Relaxed structures from a DFT study of interstitial Li at the 90° Shockley partial in Ge (Fd-3m)

They can include metastable forms and reference structures, such as a clean host or a free molecule. Learned potentials proposed many of the starting structures, and made any amorphous part.

The defect in the dipole's cell (Ge576Li, charge +1), relaxed in r2SCAN:
577
Lattice="19.6782 -19.7375 0.0104 21.9969 19.7375 -0.0297 0 0 16.0607" pbc="T T T"
Ge 20.507 -16.855 0.015
Ge 22.788 -16.017 0.013
Ge 15.739 -13.561 0.012
Ge 22.696 -13.559 0.009
Ge 18.058 -12.735 0.013
Ge 24.975 -12.693 0.006
Ge 11.009 -10.29 0.015
Ge 18.022 -10.269 0.009
Ge 24.947 -10.251 0.003
Ge 20.344 -9.451 0.007
Ge 20.371 -6.99 0.008
Ge 27.268 -6.995 -0.006
Ge 15.732 -6.159 0.002
Ge 22.695 -6.169 0.003
Ge 29.577 -6.199 0.017
Ge 8.613 -6.142 0.008
Ge 29.612 -3.753 0.027
Ge 15.831 -3.689 0.002
Ge 22.791 -3.709 0.004
Ge 3.831 -2.877 0.02
Ge 18.204 -2.879 0.001
Ge 25.126 -2.901 -0.004
Ge 18.515 -0.427 0.009
Ge 1.131 0.416 0.031
Ge 20.849 0.419 -0.011
Ge 35.54 2.823 0.008
Ge 7.673 2.918 -0.005
Ge 21.145 2.871 0.001
Ge 14.356 3.02 0.016
Ge 30.625 3.635 0.042
Ge 23.491 3.706 -0.001
Ge 37.841 3.711 -0.005
Ge 16.658 3.766 0.003
Ge 30.647 6.134 0.009
Ge 16.719 6.202 0.006
Ge 23.604 6.167 -0.002
Ge 33.01 6.941 -0.011
Ge 19.024 7.007 -0.002
Ge 25.945 6.978 0
Ge 25.981 9.447 -0.003
Ge 12.159 9.457 -0.014
Ge 19.047 9.454 0.001
Ge 14.458 10.252 0.022
Ge 21.35 10.282 -0.008
Ge 28.314 10.263 0.008
Ge 21.316 12.738 -0.01
Ge 28.29 12.741 -0.005
Ge 16.723 13.501 -0.015
Ge 23.62 13.564 -0.012
Ge 23.525 16.025 -0.013
Ge 18.902 16.831 -0.015
Ge 31.927 -3.004 0.15
Ge 3.497 -0.413 0.081
Ge 7.95 0.45 0.071
Ge 14.435 12.685 0.056
Ge 13.923 0.643 0.274
Ge 32.53 -0.676 0.691
Ge 11.604 0.65 1.304
Ge 34.832 -0.634 1.733
Ge 11.042 3.002 1.841
Ge 12.198 -6.082 1.943
Ge 12.233 -3.576 1.874
Ge 8.716 7.067 1.937
Ge 17.053 -16.853 2.024
Ge 19.346 -16.013 2.024
Ge 19.238 -13.556 2.018
Ge 26.124 -13.526 1.998
Ge 14.511 -12.792 2.018
Ge 21.54 -12.731 2.015
Ge 14.503 -10.296 2.01
Ge 21.503 -10.274 2.011
Ge 28.376 -10.249 1.982
Ge 16.842 -9.463 2.019
Ge 30.69 -9.497 2.002
Ge 9.84 -9.434 2.026
Ge 23.807 -9.44 2.012
Ge 30.683 -7.078 2.01
Ge 16.874 -6.983 2.022
Ge 23.832 -6.989 2.011
Ge 9.844 -6.924 2.011
Ge 19.219 -6.171 2.017
Ge 26.143 -6.173 2.003
Ge 5.035 -3.687 2.034
Ge 19.322 -3.704 2.021
Ge 26.233 -3.719 2.009
Ge 35.229 -3.029 2.01
Ge 21.67 -2.878 2.011
Ge 28.548 -2.921 2.04
Ge 7.356 -2.826 2.043
Ge 14.677 -2.816 1.987
Ge 28.797 -0.455 1.965
Ge 21.951 -0.422 1.993
Ge 17.488 0.425 2.039
Ge 24.318 0.414 1.956
Ge 39.377 0.421 1.99
Ge 4.265 2.887 2.014
Ge 17.715 2.881 2.015
Ge 24.646 2.865 1.995
Ge 34.188 3.536 2
Ge 20.036 3.707 2.011
Ge 27.04 3.653 2.006
Ge 6.51 3.769 1.98
Ge 13.271 3.899 1.997
Ge 27.122 6.135 1.996
Ge 34.165 6.058 1.995
Ge 20.143 6.163 2.006
Ge 13.297 6.304 2.01
Ge 29.484 6.927 2.046
Ge 15.607 7.034 2.014
Ge 22.462 6.996 2.005
Ge 29.507 9.433 2.014
Ge 15.611 9.461 2.025
Ge 22.498 9.458 2.004
Ge 17.904 10.278 2.009
Ge 24.819 10.281 2.002
Ge 17.868 12.721 2.008
Ge 24.795 12.748 2
Ge 20.154 13.553 2
Ge 27.116 13.581 2.002
Ge 20.056 16.004 1.993
Ge 22.334 16.846 1.992
Ge 22.024 19.309 2.003
Ge 32.972 -6.288 2.103
Ge 15.175 -0.384 2.085
Ge 4.67 0.435 2.088
Ge 31.725 2.767 2.117
Ge 32.963 -3.865 2.163
Ge 7.085 -0.355 2.196
Ge 31.127 0.336 2.441
Ge 11.74 -0.356 3.607
Ge 35.772 0.358 3.84
Ge 11.13 -2.764 3.91
Ge 38.185 -0.44 3.937
Ge 27.661 0.388 3.945
Ge 9.886 3.854 3.861
Ge 9.872 6.277 3.921
Ge 20.517 -16.85 4.032
Ge 22.794 -16.009 4.032
Ge 15.731 -13.582 4.021
Ge 22.692 -13.559 4.023
Ge 18.052 -12.749 4.023
Ge 24.979 -12.728 4.016
Ge 11.008 -10.301 4.028
Ge 18.023 -10.283 4.021
Ge 24.939 -10.285 4.015
Ge 20.344 -9.461 4.019
Ge 27.231 -9.468 3.998
Ge 13.336 -9.428 4.009
Ge 20.375 -6.999 4.018
Ge 27.232 -7.041 4.01
Ge 13.351 -6.923 3.985
Ge 29.542 -6.311 4.013
Ge 22.695 -6.169 4.017
Ge 8.683 -6.054 4.03
Ge 15.713 -6.13 4.027
Ge 29.569 -3.906 4.028
Ge 36.34 -3.776 4.047
Ge 22.797 -3.712 4.013
Ge 15.786 -3.648 4.034
Ge 8.671 -3.533 4.023
Ge 3.801 -2.887 4.031
Ge 18.18 -2.864 4.03
Ge 25.119 -2.888 4.01
Ge 3.478 -0.423 4.037
Ge 25.347 -0.432 3.988
Ge 1.153 0.425 4.012
Ge 20.865 0.417 4.037
Ge 28.162 2.816 4.042
Ge 35.494 2.827 3.985
Ge 14.291 2.909 3.981
Ge 21.159 2.872 4.015
Ge 7.621 3.017 4.014
Ge 16.603 3.712 4.018
Ge 23.507 3.702 4.006
Ge 37.816 3.688 3.99
Ge 16.696 6.165 4.02
Ge 23.617 6.169 4.006
Ge 33.001 6.926 4.012
Ge 19.006 6.983 4.013
Ge 25.962 6.983 4.004
Ge 12.159 7.072 4.014
Ge 19.036 9.434 4.011
Ge 12.152 9.49 4.022
Ge 26 9.463 4.003
Ge 14.466 10.242 4.041
Ge 21.338 10.27 4.012
Ge 28.339 10.297 4.013
Ge 21.307 12.727 4.009
Ge 28.338 12.794 4.004
Ge 16.721 13.52 4.025
Ge 23.609 13.553 4.005
Ge 23.505 16.01 4
Ge 18.906 16.845 3.999
Ge 18.494 -0.41 4.087
Ge 14.033 0.447 4.064
Ge 30.648 6.081 4.08
Ge 14.451 12.664 4.077
Ge 31.801 -3.018 4.182
Ge 30.605 3.574 4.15
Ge 8.049 0.629 4.3
Ge 31.232 -0.675 4.747
Ge 10.359 0.641 5.342
Ge 28.907 -0.65 5.755
Ge 39.355 0.41 5.944
Ge 10.92 2.982 5.87
Ge 17.022 -16.864 6.033
Ge 19.324 -16.027 6.036
Ge 19.225 -13.568 6.034
Ge 26.123 -13.511 6.039
Ge 14.556 -12.74 6.028
Ge 21.53 -12.743 6.032
Ge 14.528 -10.262 6.014
Ge 21.492 -10.286 6.03
Ge 28.384 -10.259 6.001
Ge 23.795 -9.46 6.022
Ge 30.683 -9.463 6.037
Ge 9.838 -9.443 6.037
Ge 16.862 -9.446 6.025
Ge 16.89 -6.977 6.022
Ge 23.814 -7.012 6.025
Ge 30.678 -7.042 6.045
Ge 9.844 -6.937 6.034
Ge 19.232 -6.168 6.024
Ge 26.119 -6.208 6.018
Ge 12.192 -6.09 6.01
Ge 26.177 -3.773 6.022
Ge 5.017 -3.71 6.027
Ge 19.339 -3.706 6.023
Ge 12.22 -3.587 5.984
Ge 28.48 -3.029 6.009
Ge 21.687 -2.875 6.023
Ge 35.173 -2.925 6.029
Ge 7.318 -2.822 6.019
Ge 34.898 -0.457 5.955
Ge 21.982 -0.423 6.034
Ge 24.316 0.424 6.016
Ge 4.271 2.9 6.028
Ge 17.702 2.874 6.028
Ge 24.631 2.876 6.022
Ge 13.23 3.744 5.998
Ge 20.033 3.699 6.02
Ge 27.002 3.69 6.025
Ge 34.318 3.668 6.027
Ge 6.521 3.793 6.043
Ge 34.233 6.144 6.015
Ge 13.265 6.189 6.006
Ge 20.14 6.16 6.02
Ge 27.109 6.159 6.021
Ge 8.732 7.046 5.956
Ge 15.572 6.989 6.028
Ge 22.464 6.985 6.016
Ge 15.593 9.429 6.045
Ge 22.498 9.447 6.016
Ge 29.498 9.453 6.028
Ge 17.895 10.246 6.02
Ge 24.82 10.267 6.014
Ge 17.871 12.688 6.017
Ge 24.79 12.733 6.009
Ge 20.149 13.555 6.014
Ge 27.108 13.562 6.011
Ge 20.061 16.012 6.011
Ge 22.342 16.851 6.008
Ge 22.042 19.318 5.982
Ge 32.977 -6.271 6.089
Ge 32.957 -3.849 6.144
Ge 14.632 -2.814 6.068
Ge 6.804 -0.384 6.129
Ge 4.502 0.433 6.068
Ge 17.317 0.43 6.096
Ge 31.995 2.801 6.136
Ge 29.463 6.964 6.051
Ge 14.891 -0.346 6.203
Ge 32.622 0.391 6.434
Ge 10.228 -0.389 7.62
Ge 10.851 -2.802 7.916
Ge 27.939 0.347 7.854
Ge 36.044 0.381 7.927
Ge 9.889 3.842 7.911
Ge 20.507 -16.855 8.045
Ge 22.787 -16.017 8.044
Ge 15.738 -13.563 8.042
Ge 22.696 -13.559 8.04
Ge 18.056 -12.735 8.043
Ge 24.974 -12.693 8.037
Ge 11.009 -10.294 8.045
Ge 18.022 -10.269 8.039
Ge 24.947 -10.252 8.033
Ge 13.346 -9.453 8.024
Ge 20.344 -9.45 8.037
Ge 27.248 -9.435 8.008
Ge 13.378 -6.965 8
Ge 20.373 -6.988 8.038
Ge 27.267 -6.995 8.025
Ge 15.732 -6.159 8.032
Ge 22.698 -6.165 8.034
Ge 29.574 -6.195 8.048
Ge 8.613 -6.143 8.039
Ge 36.327 -3.799 8.011
Ge 8.529 -3.667 8.028
Ge 15.833 -3.689 8.033
Ge 22.801 -3.703 8.035
Ge 18.205 -2.879 8.032
Ge 25.133 -2.879 8.026
Ge 18.52 -0.426 8.039
Ge 25.515 -0.435 7.959
Ge 38.346 -0.438 7.986
Ge 20.854 0.418 8.02
Ge 28.208 2.813 7.986
Ge 35.53 2.819 8.034
Ge 7.673 2.918 8.025
Ge 21.148 2.87 8.031
Ge 14.355 3.02 8.046
Ge 23.495 3.703 8.029
Ge 37.832 3.709 8.026
Ge 16.658 3.766 8.033
Ge 30.652 6.09 8.041
Ge 16.719 6.202 8.036
Ge 23.607 6.165 8.028
Ge 9.864 6.264 7.965
Ge 33 6.938 8.018
Ge 12.163 7.037 8.008
Ge 19.024 7.007 8.028
Ge 25.948 6.977 8.03
Ge 25.982 9.446 8.027
Ge 12.158 9.458 8.017
Ge 19.047 9.454 8.031
Ge 21.35 10.282 8.023
Ge 28.315 10.261 8.037
Ge 21.316 12.738 8.021
Ge 28.291 12.74 8.024
Ge 16.721 13.504 8.015
Ge 23.62 13.564 8.018
Ge 23.525 16.024 8.017
Ge 18.897 16.833 8.015
Ge 29.609 -3.75 8.056
Ge 3.831 -2.877 8.05
Ge 3.497 -0.413 8.112
Ge 1.131 0.416 8.062
Ge 7.95 0.45 8.102
Ge 30.619 3.588 8.064
Ge 14.457 10.253 8.053
Ge 14.434 12.685 8.087
Ge 31.919 -2.988 8.182
Ge 13.923 0.643 8.304
Ge 32.485 -0.647 8.71
Ge 11.604 0.65 9.334
Ge 34.794 -0.636 9.751
Ge 12.233 -3.576 9.905
Ge 11.042 3.002 9.871
Ge 19.237 -13.556 10.048
Ge 26.124 -13.526 10.029
Ge 14.508 -12.793 10.048
Ge 21.539 -12.731 10.045
Ge 14.503 -10.296 10.04
Ge 21.503 -10.274 10.041
Ge 28.376 -10.249 10.012
Ge 16.842 -9.463 10.049
Ge 30.689 -9.495 10.032
Ge 23.806 -9.44 10.042
Ge 30.682 -7.076 10.039
Ge 23.832 -6.988 10.041
Ge 9.845 -6.925 10.042
Ge 19.22 -6.17 10.047
Ge 26.143 -6.171 10.033
Ge 12.198 -6.082 9.973
Ge 26.233 -3.718 10.035
Ge 35.224 -3.023 10.038
Ge 21.674 -2.875 10.039
Ge 14.677 -2.816 10.017
Ge 28.804 -0.452 9.99
Ge 21.964 -0.421 10.02
Ge 24.337 0.408 9.967
Ge 39.374 0.42 10.015
Ge 4.265 2.887 10.044
Ge 17.715 2.881 10.045
Ge 24.654 2.86 10.023
Ge 34.177 3.534 10.027
Ge 27.047 3.649 10.015
Ge 20.037 3.707 10.04
Ge 6.51 3.769 10.01
Ge 13.27 3.899 10.027
Ge 27.127 6.131 10.025
Ge 34.163 6.055 10.02
Ge 20.143 6.163 10.036
Ge 13.297 6.304 10.04
Ge 15.607 7.034 10.044
Ge 22.462 6.996 10.033
Ge 8.716 7.067 9.967
Ge 29.508 9.429 10.042
Ge 22.498 9.457 10.033
Ge 17.903 10.279 10.038
Ge 24.819 10.281 10.031
Ge 17.868 12.722 10.035
Ge 24.796 12.748 10.03
Ge 20.154 13.554 10.03
Ge 27.116 13.581 10.031
Ge 20.055 16.004 10.02
Ge 22.333 16.846 10.022
Ge 22.021 19.308 10.032
Ge 17.05 -16.854 10.051
Ge 19.344 -16.013 10.054
Ge 9.839 -9.435 10.054
Ge 16.875 -6.983 10.052
Ge 32.97 -6.286 10.132
Ge 5.035 -3.688 10.064
Ge 19.325 -3.703 10.051
Ge 28.545 -2.914 10.071
Ge 7.356 -2.826 10.073
Ge 15.175 -0.384 10.114
Ge 4.671 0.435 10.118
Ge 17.488 0.425 10.067
Ge 31.717 2.765 10.136
Ge 29.489 6.924 10.062
Ge 15.611 9.461 10.055
Ge 32.959 -3.863 10.187
Ge 7.085 -0.355 10.226
Ge 31.097 0.36 10.433
Ge 11.74 -0.356 11.637
Ge 35.77 0.354 11.846
Ge 11.13 -2.764 11.94
Ge 9.886 3.855 11.891
Ge 15.731 -13.583 12.049
Ge 24.979 -12.728 12.047
Ge 24.939 -10.285 12.045
Ge 20.344 -9.461 12.049
Ge 27.231 -9.467 12.028
Ge 13.337 -9.427 12.038
Ge 20.375 -6.999 12.049
Ge 27.232 -7.04 12.039
Ge 13.351 -6.922 12.015
Ge 29.542 -6.309 12.044
Ge 22.695 -6.168 12.047
Ge 22.797 -3.711 12.042
Ge 25.12 -2.887 12.037
Ge 25.347 -0.431 12.012
Ge 38.184 -0.441 11.964
Ge 1.152 0.425 12.04
Ge 27.66 0.389 11.966
Ge 35.493 2.823 12.005
Ge 14.291 2.909 12.011
Ge 21.159 2.872 12.044
Ge 7.621 3.017 12.044
Ge 16.603 3.712 12.048
Ge 23.508 3.702 12.029
Ge 37.815 3.686 12.02
Ge 16.696 6.165 12.05
Ge 23.618 6.169 12.035
Ge 9.872 6.277 11.951
Ge 33.001 6.927 12.038
Ge 19.006 6.983 12.042
Ge 25.962 6.983 12.028
Ge 12.159 7.072 12.044
Ge 19.036 9.434 12.041
Ge 26 9.463 12.033
Ge 21.339 10.27 12.041
Ge 28.339 10.298 12.04
Ge 21.307 12.727 12.038
Ge 28.338 12.794 12.034
Ge 23.609 13.553 12.035
Ge 23.505 16.01 12.029
Ge 18.906 16.845 12.028
Ge 20.516 -16.85 12.06
Ge 22.794 -16.009 12.061
Ge 22.692 -13.559 12.053
Ge 18.051 -12.75 12.053
Ge 11.008 -10.3 12.057
Ge 18.022 -10.283 12.051
Ge 8.683 -6.054 12.06
Ge 15.713 -6.13 12.057
Ge 29.567 -3.903 12.056
Ge 36.341 -3.777 12.069
Ge 15.786 -3.648 12.064
Ge 8.671 -3.533 12.053
Ge 3.801 -2.887 12.061
Ge 18.18 -2.864 12.058
Ge 3.478 -0.423 12.067
Ge 18.494 -0.41 12.115
Ge 14.033 0.447 12.093
Ge 20.865 0.417 12.06
Ge 28.161 2.818 12.06
Ge 30.646 6.087 12.104
Ge 12.152 9.49 12.051
Ge 14.466 10.242 12.071
Ge 14.451 12.663 12.104
Ge 16.721 13.518 12.053
Ge 31.799 -3.015 12.208
Ge 30.603 3.582 12.164
Ge 8.05 0.629 12.33
Ge 31.25 -0.656 12.732
Ge 10.359 0.641 13.372
Ge 28.908 -0.644 13.777
Ge 10.921 2.982 13.9
Ge 14.527 -10.262 14.043
Ge 28.384 -10.259 14.03
Ge 26.122 -6.206 14.047
Ge 12.192 -6.09 14.039
Ge 26.181 -3.769 14.047
Ge 12.22 -3.587 14.015
Ge 28.488 -3.025 14.042
Ge 7.318 -2.822 14.05
Ge 34.95 -0.468 13.983
Ge 24.3 0.43 14.027
Ge 39.357 0.411 13.97
Ge 13.231 3.743 14.028
Ge 20.033 3.699 14.048
Ge 26.997 3.693 14.037
Ge 34.233 6.144 14.041
Ge 13.266 6.189 14.036
Ge 20.14 6.16 14.049
Ge 27.103 6.163 14.05
Ge 8.732 7.046 13.986
Ge 22.464 6.985 14.044
Ge 22.498 9.447 14.045
Ge 17.895 10.245 14.05
Ge 24.819 10.267 14.043
Ge 17.872 12.687 14.046
Ge 24.79 12.734 14.039
Ge 20.15 13.554 14.044
Ge 27.108 13.562 14.04
Ge 20.062 16.012 14.039
Ge 22.343 16.851 14.038
Ge 22.044 19.318 14.011
Ge 17.024 -16.864 14.061
Ge 19.326 -16.027 14.066
Ge 19.226 -13.567 14.064
Ge 26.123 -13.51 14.069
Ge 14.558 -12.741 14.057
Ge 21.531 -12.742 14.062
Ge 21.493 -10.285 14.06
Ge 23.797 -9.458 14.052
Ge 30.684 -9.463 14.067
Ge 9.838 -9.441 14.065
Ge 16.861 -9.448 14.055
Ge 16.889 -6.978 14.052
Ge 23.815 -7.01 14.055
Ge 30.68 -7.043 14.074
Ge 9.844 -6.935 14.064
Ge 32.98 -6.273 14.117
Ge 19.231 -6.169 14.054
Ge 5.017 -3.71 14.058
Ge 19.337 -3.707 14.053
Ge 21.684 -2.877 14.051
Ge 35.179 -2.939 14.059
Ge 14.632 -2.814 14.097
Ge 21.97 -0.423 14.061
Ge 4.502 0.433 14.098
Ge 17.317 0.43 14.125
Ge 32.001 2.817 14.148
Ge 4.271 2.9 14.058
Ge 17.701 2.874 14.058
Ge 24.625 2.88 14.051
Ge 34.335 3.666 14.059
Ge 6.521 3.793 14.073
Ge 15.572 6.989 14.059
Ge 29.456 6.971 14.068
Ge 15.594 9.429 14.075
Ge 29.497 9.46 14.057
Ge 32.958 -3.851 14.166
Ge 6.804 -0.384 14.159
Ge 14.891 -0.346 14.233
Ge 32.673 0.375 14.421
Ge 10.228 -0.389 15.65
Li 30.43 0.905 15.842
Ge 10.851 -2.801 15.946
Ge 27.84 0.335 15.896
Ge 9.889 3.842 15.941
Ge 27.249 -9.435 16.038
Ge 13.377 -6.964 16.031
Ge 36.332 -3.803 16.044
Ge 25.437 -0.453 15.992
Ge 38.361 -0.439 16.018
Ge 36.062 0.387 15.963
Ge 28.176 2.829 16.02
Ge 9.865 6.263 15.995
Ge 12.163 7.037 16.039
Ge 13.348 -9.453 16.054
Ge 8.528 -3.666 16.058
